Relaxed surfaces of NiZn3 (P63/mmc)

Miller indices refer to the conventional cell with roughly a = 5.2 Å, c = 4.3 Å. A slab's termination, or an adsorbate's site, needn't be the most stable one. Unless it was free, the lattice is the bulk crystal's, which may come from another functional.

A (10-10) slab (4 Ni and 12 Zn atoms), relaxed in r2SCAN:
16
Lattice="4.2238 0 0 0 5.2433 0 0 0 21.5136" pbc="T T F"
Zn 3.168 1.352 7.058
Zn 3.168 3.891 7.058
Zn 1.056 0 7.564
Ni 1.056 2.622 7.789
Ni 3.168 0 9.279
Zn 3.168 2.622 9.275
Zn 1.056 1.257 9.941
Zn 1.056 3.986 9.941
Zn 3.168 1.257 11.572
Zn 3.168 3.986 11.572
Ni 1.056 0 12.235
Zn 1.056 2.622 12.239
Ni 3.168 2.622 13.725
Zn 3.168 0 13.95
Zn 1.056 1.352 14.455
Zn 1.056 3.891 14.455

A (10-10) slab with CO added as an adsorbate (1 C, 8 Ni, 1 O and 24 Zn atoms), relaxed in r2SCAN with the first 16 atoms held:
34
Lattice="4.2238 5.2433 0 -4.2238 5.2433 0 0 0 21.5136" pbc="T T F"
Zn -1.056 1.352 5.808
Zn -1.056 3.891 5.808
Zn -1.056 6.595 5.808
Zn -1.056 9.134 5.808
Zn -3.168 5.243 6.314
Zn 1.056 5.243 6.314
Ni 1.056 2.622 6.539
Ni 1.056 7.865 6.539
Zn -1.056 2.622 8.025
Ni -1.056 5.243 8.029
Ni 3.168 5.243 8.029
Zn -1.056 7.865 8.025
Zn -3.168 3.986 8.691
Zn 1.056 3.986 8.691
Zn -3.168 6.501 8.691
Zn 1.056 6.501 8.691
Zn -1.056 3.988 10.306
Zn 3.168 6.498 10.306
Zn 3.168 3.961 10.354
Zn -1.056 6.526 10.354
Ni -3.168 5.243 10.939
Ni 1.056 5.243 10.939
Zn 1.064 2.622 10.986
Zn 1.049 7.865 10.985
Ni -1.056 2.622 12.468
Zn -1.058 5.242 12.635
Zn 3.166 5.245 12.635
Ni -1.057 7.865 12.743
Zn 0.977 1.321 13.156
Zn -3.091 3.922 13.156
Zn 0.977 3.923 13.156
Zn 1.133 6.564 13.156
C -1.053 7.865 14.474
O -1.05 7.865 15.629
